Relaxed structures: Pm-3n Nb3Te(110) on P63/mmc Ti2InN(0001)

2 cells of Nb3Te(110) on 10 of Ti2InN(0001), with [001] along [1-100]; the film is strained by +3.1% and +1.1% in the plane and −1.4% along its normal. The learned potential PET-MAD placed the film on the substrate, for up to three pairs of terminations. DFT then relaxed up to 6 Å on each side of the interface, with the rest of the substrate held and the rest of the film rigid, and the same atoms of each slab alone.

The interface (20 In, 20 N, 48 Nb, 16 Te and 40 Ti atoms), relaxed in r2SCAN+rVV10:
144
Lattice="0 5.3086 0 -15.3247 0 0 0 0 40.32" pbc="T T F"
In -12.268 1.757 6.582
In -9.203 1.757 6.582
In -6.138 1.757 6.582
In -3.073 1.757 6.582
In -0.008 1.757 6.582
In -13.8 4.412 6.582
In -10.736 4.412 6.582
In -7.671 4.412 6.582
In -4.606 4.412 6.582
In -1.541 4.412 6.582
Ti -13.796 0.88 9.037
Ti -10.731 0.88 9.037
Ti -7.666 0.88 9.037
Ti -4.601 0.88 9.037
Ti -1.536 0.88 9.037
Ti -12.263 3.534 9.037
Ti -9.198 3.534 9.037
Ti -6.133 3.534 9.037
Ti -3.068 3.534 9.037
Ti -0.004 3.534 9.037
N -13.796 2.651 10.147
N -10.732 2.651 10.147
N -7.667 2.651 10.147
N -4.602 2.651 10.147
N -1.537 2.651 10.147
N -12.264 5.306 10.147
N -9.199 5.306 10.147
N -6.134 5.306 10.147
N -3.069 5.306 10.147
N -0.004 5.306 10.147
Ti -12.263 1.766 11.249
Ti -9.198 1.766 11.249
Ti -6.133 1.766 11.249
Ti -3.068 1.766 11.249
Ti -0.003 1.766 11.249
Ti -13.795 4.42 11.249
Ti -10.73 4.42 11.249
Ti -7.665 4.42 11.249
Ti -4.601 4.42 11.249
Ti -1.536 4.42 11.249
In -13.792 0.885 13.605
In -10.727 0.885 13.605
In -7.662 0.885 13.605
In -4.597 0.885 13.605
In -1.532 0.885 13.605
In -12.26 3.539 13.605
In -9.195 3.539 13.605
In -6.13 3.539 13.605
In -3.065 3.539 13.605
In 0 3.539 13.605
Ti -6.109 1.735 15.966
Ti -15.294 1.763 15.97
Ti -12.275 1.774 16.043
Ti -9.205 1.816 16.005
Ti -3.081 1.752 15.957
Ti -10.712 4.428 16.042
Ti -7.694 4.416 15.967
Ti -4.581 4.406 15.956
Ti -1.554 4.39 15.968
Ti -13.784 4.471 16.006
N -15.321 0.012 17.047
N -1.562 2.633 17.039
N -7.669 2.665 17.045
N -6.101 5.285 17.035
N -12.269 0.03 17.145
N -9.18 0.011 17.098
N -4.545 2.617 17.061
N -13.808 2.667 17.099
N -10.717 2.684 17.145
N -3.119 5.272 17.061
Ti -1.587 0.873 18.071
Ti -6.08 3.524 18.068
Ti -7.616 0.884 18.156
Ti -0.047 3.542 18.16
Ti -10.699 0.932 18.257
Ti -4.604 0.866 18.278
Ti -3.062 3.521 18.278
Ti -12.285 3.587 18.257
Ti -13.806 0.897 18.454
Ti -9.179 3.551 18.454
Nb -0.868 1.173 20.323
Nb -6.777 3.854 20.319
Nb -8.947 1.113 20.356
Nb -14.029 3.754 20.356
Nb -11.487 2.266 20.926
Nb -3.819 2.3 20.922
Nb -11.489 4.92 20.927
Nb -3.823 4.955 20.92
Nb -6.739 1.041 21.827
Nb -0.909 3.69 21.83
Nb -14.35 1.025 21.911
Nb -8.622 3.685 21.909
Te -1.97 0.998 22.903
Te -5.675 3.654 22.901
Te -9.622 0.986 22.985
Te -13.351 3.639 22.986
Nb -4.807 1.005 23.712
Nb -2.84 3.658 23.713
Nb -12.451 0.993 23.786
Nb -10.52 3.649 23.784
Nb -7.641 2.335 24.705
Nb -0.003 2.34 24.702
Nb -7.643 4.996 24.7
Nb -0.004 4.988 24.706
Nb -10.538 1.002 25.628
Nb -2.876 1.002 25.628
Nb -12.433 3.655 25.629
Nb -4.771 3.655 25.629
Te -13.4 1 26.535
Te -5.737 1 26.535
Te -9.572 3.655 26.534
Te -1.909 3.655 26.534
Nb -8.601 1.001 27.439
Nb -0.939 1.001 27.439
Nb -14.371 3.657 27.438
Nb -6.709 3.657 27.438
Nb -11.485 2.329 28.366
Nb -3.822 2.329 28.366
Nb -11.484 4.984 28.367
Nb -3.822 4.984 28.367
Nb -14.375 1.002 29.308
Nb -6.713 1.002 29.308
Nb -8.597 3.656 29.311
Nb -0.935 3.656 29.311
Te -9.568 1.002 30.178
Te -1.905 1.002 30.178
Te -13.404 3.659 30.178
Te -5.741 3.659 30.178
Nb -12.372 1.006 31.118
Nb -4.71 1.006 31.118
Nb -10.596 3.658 31.116
Nb -2.934 3.658 31.116
Nb -15.316 2.331 31.963
Nb -7.654 2.331 31.963
Nb -15.317 4.986 31.963
Nb -7.654 4.986 31.963
Nb -10.45 1.003 32.885
Nb -2.787 1.003 32.885
Nb -12.518 3.655 32.886
Nb -4.856 3.655 32.886
Te -13.394 0.997 33.828
Te -5.731 0.997 33.828
Te -9.578 3.652 33.827
Te -1.915 3.652 33.827

The strained slab of Pm-3n Nb3Te(110) alone (48 Nb and 16 Te atoms), relaxed in r2SCAN+rVV10:
64
Lattice="0 5.3086 0 -15.3247 0 0 0 0 26.88" pbc="T T F"
Nb -8.861 1 6.657
Nb -1.199 1 6.657
Nb -14.104 3.655 6.657
Nb -6.442 3.655 6.657
Nb -11.482 2.336 7.57
Nb -3.82 2.336 7.57
Nb -11.484 4.99 7.57
Nb -3.822 4.99 7.57
Nb -14.444 1.008 8.128
Nb -6.782 1.008 8.129
Nb -8.521 3.662 8.128
Nb -0.859 3.662 8.128
Te -9.553 1.007 9.32
Te -1.891 1.007 9.32
Te -13.413 3.662 9.321
Te -5.75 3.662 9.321
Nb -12.464 1.008 10.125
Nb -4.801 1.008 10.125
Nb -10.503 3.662 10.125
Nb -2.841 3.662 10.125
Nb -15.314 2.335 11.07
Nb -7.652 2.335 11.07
Nb -15.314 4.989 11.07
Nb -7.652 4.989 11.07
Nb -10.535 1.009 12.007
Nb -2.873 1.009 12.007
Nb -12.431 3.662 12.008
Nb -4.768 3.662 12.008
Te -13.397 1.008 12.913
Te -5.735 1.008 12.913
Te -9.569 3.663 12.912
Te -1.907 3.663 12.912
Nb -8.599 1.008 13.817
Nb -0.936 1.008 13.817
Nb -14.368 3.664 13.816
Nb -6.706 3.664 13.816
Nb -11.482 2.336 14.745
Nb -3.82 2.336 14.745
Nb -11.482 4.991 14.745
Nb -3.819 4.991 14.745
Nb -14.373 1.01 15.687
Nb -6.71 1.01 15.687
Nb -8.595 3.663 15.689
Nb -0.932 3.663 15.689
Te -9.565 1.01 16.557
Te -1.903 1.01 16.557
Te -13.401 3.666 16.557
Te -5.739 3.666 16.557
Nb -12.369 1.013 17.497
Nb -4.707 1.013 17.497
Nb -10.594 3.665 17.495
Nb -2.931 3.665 17.495
Nb -15.314 2.338 18.342
Nb -7.651 2.338 18.342
Nb -15.314 4.993 18.342
Nb -7.652 4.993 18.342
Nb -10.447 1.01 19.264
Nb -2.784 1.01 19.264
Nb -12.515 3.662 19.265
Nb -4.853 3.662 19.265
Te -13.391 1.004 20.207
Te -5.729 1.004 20.207
Te -9.575 3.659 20.206
Te -1.913 3.659 20.206

The interface (20 In, 20 N, 48 Nb, 16 Te and 40 Ti atoms), relaxed in r2SCAN+rVV10:
144
Lattice="0 5.3086 0 -15.3247 0 0 0 0 40.96" pbc="T T F"
In -12.268 1.757 6.654
In -9.203 1.757 6.654
In -6.138 1.757 6.654
In -3.073 1.757 6.654
In -0.008 1.757 6.654
In -13.8 4.412 6.654
In -10.736 4.412 6.654
In -7.671 4.412 6.654
In -4.606 4.412 6.654
In -1.541 4.412 6.654
Ti -13.796 0.88 9.109
Ti -10.731 0.88 9.109
Ti -7.666 0.88 9.109
Ti -4.601 0.88 9.109
Ti -1.536 0.88 9.109
Ti -12.263 3.534 9.109
Ti -9.198 3.534 9.109
Ti -6.133 3.534 9.109
Ti -3.068 3.534 9.109
Ti -0.004 3.534 9.109
N -13.796 2.651 10.219
N -10.732 2.651 10.219
N -7.667 2.651 10.219
N -4.602 2.651 10.219
N -1.537 2.651 10.219
N -12.264 5.306 10.219
N -9.199 5.306 10.219
N -6.134 5.306 10.219
N -3.069 5.306 10.219
N -0.004 5.306 10.219
Ti -12.263 1.766 11.32
Ti -9.198 1.766 11.32
Ti -6.133 1.766 11.32
Ti -3.068 1.766 11.32
Ti -0.003 1.766 11.32
Ti -13.795 4.42 11.32
Ti -10.73 4.42 11.32
Ti -7.665 4.42 11.32
Ti -4.601 4.42 11.32
Ti -1.536 4.42 11.32
In -13.792 0.885 13.676
In -10.727 0.885 13.676
In -7.662 0.885 13.676
In -4.597 0.885 13.676
In -1.532 0.885 13.676
In -12.26 3.539 13.676
In -9.195 3.539 13.676
In -6.13 3.539 13.676
In -3.065 3.539 13.676
In 0 3.539 13.676
Ti -15.317 1.77 16.038
Ti -7.661 4.408 16.048
Ti -12.239 1.727 16.083
Ti -9.203 1.763 16.055
Ti -6.106 1.758 16.055
Ti -3.055 1.79 16.063
Ti -13.758 4.409 16.062
Ti -10.717 4.415 16.08
Ti -4.581 4.413 16.077
Ti -1.538 4.44 16.05
N -13.78 2.645 17.147
N -10.71 2.634 17.145
N -7.641 2.658 17.1
N -15.312 5.306 17.141
N -9.195 5.3 17.128
N -6.108 5.304 17.115
N -3.049 0.003 17.163
N -4.576 2.661 17.191
N -1.544 2.655 17.158
N -12.231 5.278 17.218
Ti -7.655 0.898 18.224
Ti -0.042 3.506 18.242
Ti -13.828 0.913 18.277
Ti -4.528 0.927 18.306
Ti -1.508 0.893 18.334
Ti -12.216 3.497 18.3
Ti -9.175 3.514 18.324
Ti -6.122 3.543 18.282
Ti -10.701 0.874 18.381
Ti -3.006 3.546 18.395
Te -6.085 0.117 20.427
Te -13.76 4.405 20.407
Nb -9.243 0.238 20.599
Nb -7.427 2.693 20.648
Nb -1.587 4.366 20.635
Nb -3.159 1.29 20.718
Nb -15.11 1.834 20.661
Nb -10.814 3.311 20.719
Nb -11.987 0.997 21.454
Nb -4.316 3.575 21.501
Nb -9.158 2.279 22.65
Nb -1.502 2.289 22.65
Nb -15.196 4.933 22.705
Nb -7.564 4.936 22.695
Te -13.954 2.28 23.387
Te -6.293 2.271 23.389
Te -10.37 4.902 23.405
Te -2.687 4.972 23.419
Nb -11.219 2.272 24.348
Nb -3.557 2.28 24.354
Nb -13.154 4.921 24.434
Nb -5.484 4.94 24.425
Nb -8.358 0.941 25.303
Nb -0.67 0.965 25.312
Nb -8.335 3.592 25.306
Nb -0.695 3.617 25.306
Nb -13.116 2.278 26.222
Nb -5.453 2.278 26.222
Nb -11.22 4.934 26.221
Nb -3.558 4.934 26.221
Te -10.254 2.279 27.127
Te -2.592 2.279 27.127
Te -14.082 4.932 27.128
Te -6.42 4.932 27.128
Nb -15.053 2.28 28.031
Nb -7.391 2.28 28.031
Nb -9.284 4.933 28.032
Nb -1.621 4.933 28.032
Nb -12.167 0.952 28.959
Nb -4.505 0.952 28.959
Nb -12.167 3.607 28.96
Nb -4.504 3.607 28.96
Nb -9.282 2.279 29.899
Nb -1.619 2.279 29.899
Nb -15.036 4.935 29.915
Nb -7.374 4.935 29.915
Te -14.08 2.282 30.735
Te -6.418 2.282 30.735
Te -10.264 4.934 30.743
Te -2.601 4.934 30.743
Nb -11.287 2.279 31.726
Nb -3.624 2.279 31.726
Nb -13.06 4.936 31.845
Nb -5.397 4.936 31.845
Nb -8.327 0.956 32.509
Nb -0.664 0.956 32.509
Nb -8.329 3.611 32.511
Nb -0.667 3.611 32.511
Nb -13.175 2.275 33.389
Nb -5.512 2.275 33.389
Nb -10.974 4.929 33.464
Nb -3.312 4.929 33.464
Te -10.248 2.271 34.445
Te -2.585 2.271 34.445

The strained slab of Pm-3n Nb3Te(110) alone (48 Nb and 16 Te atoms), relaxed in r2SCAN+rVV10:
64
Lattice="0 5.3086 0 -15.3247 0 0 0 0 28" pbc="T T F"
Te -13.957 4.905 6.699
Te -6.294 4.905 6.699
Nb -14.632 2.251 7.679
Nb -6.97 2.251 7.679
Nb -9.213 4.9 7.721
Nb -1.551 4.9 7.721
Nb -12.025 0.919 8.613
Nb -4.363 0.919 8.613
Nb -12.027 3.588 8.613
Nb -4.365 3.588 8.613
Nb -9.086 2.255 9.254
Nb -1.424 2.255 9.254
Nb -14.971 4.909 9.42
Nb -7.309 4.909 9.42
Te -13.948 2.254 10.388
Te -6.285 2.254 10.388
Te -10.095 4.908 10.363
Te -2.433 4.908 10.363
Nb -11.054 2.253 11.201
Nb -3.391 2.253 11.201
Nb -12.972 4.908 11.23
Nb -5.309 4.908 11.23
Nb -8.186 0.922 12.168
Nb -0.524 0.922 12.168
Nb -8.186 3.584 12.168
Nb -0.524 3.584 12.168
Nb -12.956 2.252 13.093
Nb -5.294 2.252 13.093
Nb -11.061 4.908 13.092
Nb -3.398 4.908 13.092
Te -10.095 2.253 13.997
Te -2.432 2.253 13.997
Te -13.923 4.907 13.998
Te -6.26 4.907 13.998
Nb -14.894 2.255 14.901
Nb -7.231 2.255 14.901
Nb -9.124 4.907 14.902
Nb -1.462 4.907 14.902
Nb -12.008 0.927 15.829
Nb -4.345 0.927 15.829
Nb -12.007 3.581 15.83
Nb -4.345 3.581 15.83
Nb -9.122 2.253 16.769
Nb -1.46 2.253 16.769
Nb -14.877 4.91 16.786
Nb -7.214 4.91 16.786
Te -13.921 2.256 17.606
Te -6.258 2.256 17.606
Te -10.104 4.908 17.613
Te -2.442 4.908 17.613
Nb -11.127 2.254 18.597
Nb -3.465 2.254 18.597
Nb -12.9 4.91 18.715
Nb -5.238 4.91 18.715
Nb -8.167 0.931 19.38
Nb -0.505 0.931 19.38
Nb -8.17 3.585 19.381
Nb -0.507 3.585 19.381
Nb -13.015 2.249 20.26
Nb -5.353 2.249 20.26
Nb -10.815 4.904 20.335
Nb -3.152 4.904 20.335
Te -10.088 2.245 21.316
Te -2.426 2.245 21.316

The interface (20 In, 20 N, 48 Nb, 16 Te and 40 Ti atoms), relaxed in r2SCAN+rVV10:
144
Lattice="0 5.3086 0 -15.3247 0 0 0 0 40.32" pbc="T T F"
In -12.268 1.757 6.676
In -9.203 1.757 6.676
In -6.138 1.757 6.676
In -3.073 1.757 6.676
In -0.008 1.757 6.676
In -13.8 4.412 6.676
In -10.736 4.412 6.676
In -7.671 4.412 6.676
In -4.606 4.412 6.676
In -1.541 4.412 6.676
Ti -13.796 0.88 9.131
Ti -10.731 0.88 9.131
Ti -7.666 0.88 9.131
Ti -4.601 0.88 9.131
Ti -1.536 0.88 9.131
Ti -12.263 3.534 9.131
Ti -9.198 3.534 9.131
Ti -6.133 3.534 9.131
Ti -3.068 3.534 9.131
Ti -0.004 3.534 9.131
N -13.796 2.651 10.241
N -10.732 2.651 10.241
N -7.667 2.651 10.241
N -4.602 2.651 10.241
N -1.537 2.651 10.241
N -12.264 5.306 10.241
N -9.199 5.306 10.241
N -6.134 5.306 10.241
N -3.069 5.306 10.241
N -0.004 5.306 10.241
Ti -12.263 1.766 11.342
Ti -9.198 1.766 11.342
Ti -6.133 1.766 11.342
Ti -3.068 1.766 11.342
Ti -0.003 1.766 11.342
Ti -13.795 4.42 11.342
Ti -10.73 4.42 11.342
Ti -7.665 4.42 11.342
Ti -4.601 4.42 11.342
Ti -1.536 4.42 11.342
In -13.792 0.885 13.698
In -10.727 0.885 13.698
In -7.662 0.885 13.698
In -4.597 0.885 13.698
In -1.532 0.885 13.698
In -12.26 3.539 13.698
In -9.195 3.539 13.698
In -6.13 3.539 13.698
In -3.065 3.539 13.698
In 0 3.539 13.698
Ti -9.224 1.746 16.082
Ti -15.32 1.781 16.067
Ti -12.235 1.765 16.094
Ti -6.122 1.772 16.055
Ti -3.064 1.777 16.09
Ti -13.796 4.436 16.067
Ti -10.727 4.431 16.089
Ti -7.669 4.426 16.055
Ti -4.567 4.401 16.082
Ti -1.556 4.419 16.095
N -7.676 2.637 17.119
N -6.115 5.291 17.119
N -12.246 0.034 17.193
N -0.031 0.005 17.176
N -10.73 2.624 17.225
N -13.76 2.659 17.176
N -4.59 2.654 17.175
N -1.545 2.688 17.194
N -9.2 5.308 17.174
N -3.06 5.279 17.225
Ti -13.854 0.847 18.299
Ti -4.615 0.822 18.262
Ti -7.615 0.902 18.281
Ti -1.523 0.957 18.279
Ti -15.261 3.501 18.298
Ti -9.175 3.477 18.263
Ti -12.268 3.611 18.278
Ti -6.175 3.556 18.283
Ti -10.703 0.859 18.476
Ti -3.087 3.514 18.476
Te -12.59 2.022 20.419
Te -4.951 2.324 20.429
Te -1.191 4.677 20.419
Te -8.829 4.978 20.429
Nb -0.29 2.038 20.922
Nb -7.99 2.3 20.928
Nb -13.491 4.692 20.921
Nb -5.79 4.954 20.927
Nb -10.718 0.849 22.141
Nb -3.056 0.851 22.056
Nb -10.723 3.505 22.055
Nb -3.062 3.503 22.141
Nb -13.674 2.16 22.956
Nb -6.011 2.193 22.963
Nb -7.768 4.847 22.962
Nb -0.105 4.814 22.956
Te -8.798 2.191 23.847
Te -1.131 2.168 23.84
Te -12.648 4.822 23.84
Te -4.981 4.845 23.847
Nb -11.684 2.18 24.748
Nb -4.018 2.177 24.748
Nb -9.762 4.832 24.748
Nb -2.096 4.835 24.748
Nb -14.551 0.852 25.676
Nb -6.889 0.852 25.676
Nb -14.551 3.506 25.675
Nb -6.889 3.506 25.675
Nb -9.773 2.179 26.601
Nb -2.111 2.179 26.601
Nb -11.669 4.832 26.603
Nb -4.006 4.832 26.603
Te -12.635 2.178 27.508
Te -4.973 2.178 27.508
Te -8.807 4.833 27.507
Te -1.145 4.833 27.507
Nb -7.837 2.178 28.412
Nb -0.174 2.178 28.412
Nb -13.606 4.834 28.411
Nb -5.944 4.834 28.411
Nb -10.72 0.852 29.328
Nb -3.057 0.852 29.328
Nb -10.719 3.505 29.328
Nb -3.057 3.505 29.328
Nb -13.585 2.179 30.293
Nb -5.923 2.179 30.293
Nb -7.855 4.832 30.296
Nb -0.193 4.832 30.296
Te -8.812 2.177 31.086
Te -1.15 2.177 31.086
Te -12.627 4.833 31.084
Te -4.965 4.833 31.084
Nb -11.592 2.179 32.216
Nb -3.93 2.179 32.216
Nb -9.847 4.832 32.216
Nb -2.185 4.832 32.216
Nb -14.551 0.854 32.838
Nb -6.889 0.854 32.838
Nb -14.55 3.51 32.837
Nb -6.888 3.51 32.837
Nb -9.608 2.166 33.747
Nb -1.945 2.166 33.747
Nb -11.831 4.829 33.748
Nb -4.169 4.829 33.748

The strained slab of Pm-3n Nb3Te(110) alone (48 Nb and 16 Te atoms), relaxed in r2SCAN+rVV10:
64
Lattice="0 5.3086 0 -15.3247 0 0 0 0 26.88" pbc="T T F"
Te -12.625 2.182 6.674
Te -4.962 2.183 6.674
Te -8.805 4.838 6.675
Te -1.143 4.838 6.674
Nb -7.92 2.184 7.619
Nb -0.257 2.184 7.619
Nb -13.508 4.837 7.619
Nb -5.846 4.837 7.619
Nb -10.714 0.857 8.54
Nb -3.052 0.857 8.54
Nb -10.716 3.511 8.54
Nb -3.052 3.512 8.54
Nb -13.654 2.185 9.383
Nb -5.992 2.185 9.383
Nb -7.774 4.839 9.382
Nb -0.112 4.839 9.382
Te -8.797 2.185 10.321
Te -1.135 2.185 10.321
Te -12.632 4.839 10.321
Te -4.97 4.839 10.321
Nb -11.664 2.185 11.198
Nb -4.002 2.185 11.198
Nb -9.765 4.839 11.198
Nb -2.103 4.839 11.198
Nb -14.545 0.858 12.136
Nb -6.883 0.858 12.136
Nb -14.545 3.512 12.135
Nb -6.883 3.512 12.135
Nb -9.767 2.185 13.062
Nb -2.105 2.185 13.062
Nb -11.663 4.837 13.063
Nb -4 4.837 13.063
Te -12.629 2.183 13.968
Te -4.967 2.183 13.968
Te -8.801 4.838 13.967
Te -1.139 4.838 13.967
Nb -7.831 2.183 14.872
Nb -0.168 2.183 14.872
Nb -13.6 4.84 14.871
Nb -5.938 4.84 14.871
Nb -10.714 0.857 15.788
Nb -3.051 0.857 15.788
Nb -10.713 3.511 15.789
Nb -3.05 3.511 15.789
Nb -13.579 2.185 16.753
Nb -5.917 2.185 16.753
Nb -7.849 4.838 16.756
Nb -0.187 4.838 16.756
Te -8.806 2.182 17.546
Te -1.144 2.182 17.546
Te -12.621 4.839 17.544
Te -4.958 4.839 17.544
Nb -11.586 2.185 18.676
Nb -3.924 2.185 18.676
Nb -9.841 4.837 18.676
Nb -2.179 4.837 18.676
Nb -14.545 0.859 19.298
Nb -6.883 0.859 19.298
Nb -14.544 3.515 19.297
Nb -6.882 3.515 19.297
Nb -9.601 2.171 20.207
Nb -1.939 2.171 20.207
Nb -11.825 4.834 20.208
Nb -4.163 4.834 20.208
